Relaxed structures: In0.4375Al0.5625As/In0.9375Al0.0625P on In0.9375Al0.0625P(110)

Each layer is strained to the substrate's lattice, and an alloy is one quasirandom cell.

Bulk In0.4375Al0.5625As, strained in its (110) plane (9 Al, 16 As and 7 In atoms), relaxed in r2SCAN+rVV10:
32
Lattice="8.2859 0 0 0 11.718 0 0 0 8.2492" pbc="T T T"
As 2.169 4.371 0.926
As 6.214 10.139 0.929
In 4.179 0.051 0.994
In 8.249 0.053 0.996
As 6.116 4.261 1.031
Al 4.177 5.796 0.996
In 8.253 5.803 0.994
As 2.072 10.254 1.035
Al 6.2 2.948 3.14
In 2.086 2.954 3.143
As 4.145 7.12 3.099
As 4.253 1.469 3.198
As 8.177 1.494 3.189
As 0.002 7.21 3.2
In 2.095 8.76 3.156
In 6.193 8.76 3.153
Al 4.171 0.05 5.188
Al 8.252 0.059 5.19
As 6.213 4.395 5.157
Al 4.174 5.809 5.183
Al 8.254 5.81 5.188
As 2.077 10.459 5.16
As 2.07 4.505 5.269
As 6.202 10.345 5.272
As 4.143 1.581 7.104
As 8.285 1.605 7.119
As 8.18 7.325 7.103
Al 2.086 2.96 7.171
Al 6.199 2.954 7.173
As 4.255 7.234 7.204
In 2.094 8.759 7.162
Al 6.197 8.761 7.168

A superlattice of the two layers (20 Al, 32 As, 44 In and 32 P atoms), relaxed in r2SCAN:
128
Lattice="8.2859 0 0 0 11.718 0 0 0 33.0614" pbc="T T T"
As 6.217 10.124 0.903
In 4.186 0.036 1.012
In 8.244 0.041 1.023
As 2.171 4.497 0.996
Al 4.182 5.904 1.031
In 8.247 5.905 1.018
As 2.071 10.252 1.033
As 6.113 4.383 1.146
As 4.146 7.19 3.147
As 4.254 1.508 3.195
As 8.177 1.536 3.19
In 2.088 3.006 3.165
Al 6.199 2.998 3.188
As 0.001 7.276 3.245
In 2.096 8.815 3.194
In 6.194 8.82 3.177
Al 4.171 0.112 5.205
Al 8.253 0.121 5.207
As 6.213 4.439 5.201
Al 4.174 5.855 5.21
Al 8.254 5.854 5.217
As 2.077 10.523 5.187
As 2.071 4.548 5.301
As 6.203 10.408 5.294
As 4.143 1.633 7.131
As 8.285 1.656 7.143
As 8.179 7.376 7.128
Al 2.086 3.009 7.206
Al 6.2 3.002 7.21
As 4.256 7.289 7.218
In 2.094 8.811 7.183
Al 6.198 8.817 7.191
As 2.169 4.421 9.209
Al 4.176 5.847 9.25
As 6.214 10.186 9.211
In 4.178 0.101 9.27
In 8.25 0.101 9.266
As 6.116 4.317 9.304
In 8.254 5.857 9.271
As 2.072 10.301 9.31
As 4.145 7.166 11.341
As 8.176 1.557 11.449
In 2.088 3.012 11.435
Al 6.199 3.006 11.409
In 2.098 8.808 11.436
In 6.193 8.808 11.443
As 4.255 1.524 11.474
As 0.003 7.257 11.482
Al 8.253 0.119 13.439
As 6.214 4.436 13.432
Al 4.175 5.861 13.418
As 2.075 10.526 13.424
Al 4.174 0.113 13.468
Al 8.253 5.86 13.471
As 2.072 4.548 13.581
As 6.21 10.407 13.556
As 4.251 7.378 15.346
As 0 1.605 15.399
As 4.142 1.612 15.413
Al 6.214 2.979 15.441
As 8.176 7.378 15.39
In 2.071 8.843 15.437
Al 2.071 2.987 15.486
Al 6.213 8.86 15.487
P 2.07 4.3 17.449
P 6.214 4.28 17.415
In 4.154 5.787 17.46
In 8.272 5.785 17.483
P 6.212 10.178 17.458
P 2.071 10.253 17.534
In 4.157 11.704 17.497
In 8.27 11.703 17.49
P 4.143 7.254 19.543
P 4.153 1.398 19.609
P 8.274 1.397 19.606
In 2.071 2.877 19.58
In 6.213 2.878 19.551
P -0.001 7.257 19.555
In 2.072 8.731 19.564
In 6.213 8.732 19.577
P 2.071 4.383 21.649
P 6.214 4.352 21.626
P 2.071 10.183 21.646
In 4.16 5.846 21.664
In 8.267 5.845 21.666
In 4.164 11.624 21.673
In 8.263 11.625 21.674
P 6.213 10.094 21.755
P 4.143 1.413 23.716
P 8.285 1.412 23.721
In 2.071 2.885 23.705
In 6.213 2.882 23.702
P 4.246 7.358 23.73
P 8.18 7.363 23.72
In 2.071 8.729 23.724
Al 6.213 8.732 23.724
P 6.213 10.112 25.681
P 6.214 4.335 25.788
P 2.071 4.367 25.77
In 4.16 5.834 25.789
In 8.267 5.832 25.767
P 2.072 10.202 25.788
In 4.164 11.64 25.771
In 8.263 11.639 25.779
In 2.07 2.869 27.846
In 6.213 8.741 27.849
P 4.152 1.379 27.862
P 8.276 1.37 27.88
In 6.215 2.866 27.867
P 4.143 7.274 27.891
P 8.285 7.278 27.852
In 2.072 8.739 27.858
P 2.072 4.383 29.906
P 6.215 4.355 29.929
In 8.271 5.838 29.942
P 2.076 10.181 29.945
In 4.161 11.627 29.948
In 4.159 5.838 29.995
P 6.206 10.096 30.028
In 8.265 11.627 29.982
P 4.146 1.441 31.972
P 8.284 1.471 31.999
In 2.086 2.913 31.967
In 6.201 2.917 32.015
P 8.182 7.362 31.988
In 2.093 8.696 32.004
Al 6.201 8.691 31.964
P 4.257 7.28 32.127
